Relaxed structures: R-3m Sb(0001) on R-3m TlSbTe2(0001)

2 cells of Sb(0001) on 2 of TlSbTe2(0001), with [1-210] along [11-20]; the film is strained by +2.8% and +2.8% in the plane and −3.7% along its normal. The learned potential PET-MAD placed the film on the substrate, for up to three pairs of terminations. DFT then relaxed up to 6 Å on each side of the interface, with the rest of the substrate held and the rest of the film rigid, and the same atoms of each slab alone.

The interface (Sb22Te12Tl6), relaxed in r2SCAN+rVV10:
40
Lattice="-2.2243 3.8526 0 -6.6729 -3.8526 0 0 0 50.4" pbc="T T F"
Tl -4.423 0.004 6.542
Te -6.685 -1.289 8.443
Te -4.432 2.573 8.493
Sb -4.474 -2.582 10.052
Sb -2.278 1.248 10.381
Te -4.449 0 11.966
Te 0 0 11.966
Tl -6.673 -1.284 14.128
Tl -2.224 -1.284 14.128
Te -4.449 -2.568 16.29
Te -2.224 1.284 16.29
Sb -4.449 0 18.006
Sb 0 0 18.006
Te -6.673 -1.284 19.721
Te -2.224 -1.284 19.721
Tl -4.449 -2.568 21.883
Tl -2.224 1.284 21.883
Te -4.427 0.014 24.085
Te -0.012 -0.005 24.059
Sb -6.636 -1.262 25.668
Sb -2.209 -1.274 25.932
Te -4.506 -2.599 27.495
Te -2.181 1.311 27.557
Tl -4.434 0.011 29.307
Sb -6.766 -1.333 31.317
Sb -2.259 -1.3 31.412
Sb -4.533 -2.613 32.804
Sb -2.272 1.261 32.902
Sb -0.09 -0.046 35.05
Sb -4.539 -0.047 35.055
Sb -6.761 -1.331 36.525
Sb -2.313 -1.331 36.525
Sb -4.54 -2.613 38.695
Sb -2.316 1.24 38.695
Sb -4.538 -0.045 40.134
Sb -0.089 -0.045 40.134
Sb -6.77 -1.328 42.407
Sb -2.322 -1.328 42.407
Sb -4.544 -2.616 43.856
Sb -2.32 1.236 43.856

The strained slab of R-3m Sb(0001) alone (Sb16), relaxed in r2SCAN+rVV10:
16
Lattice="-2.2243 3.8526 0 -6.6729 -3.8526 0 0 0 25.6" pbc="T T F"
Sb -6.751 -1.321 6.525
Sb -2.303 -1.321 6.525
Sb -4.533 -2.608 8.013
Sb -2.308 1.244 8.013
Sb -4.527 -0.038 10.246
Sb -0.079 -0.038 10.246
Sb -6.753 -1.323 11.713
Sb -2.305 -1.323 11.713
Sb -4.532 -2.605 13.884
Sb -2.307 1.248 13.884
Sb -4.529 -0.037 15.322
Sb -0.081 -0.037 15.322
Sb -6.762 -1.321 17.595
Sb -2.313 -1.321 17.595
Sb -4.536 -2.609 19.045
Sb -2.312 1.244 19.045
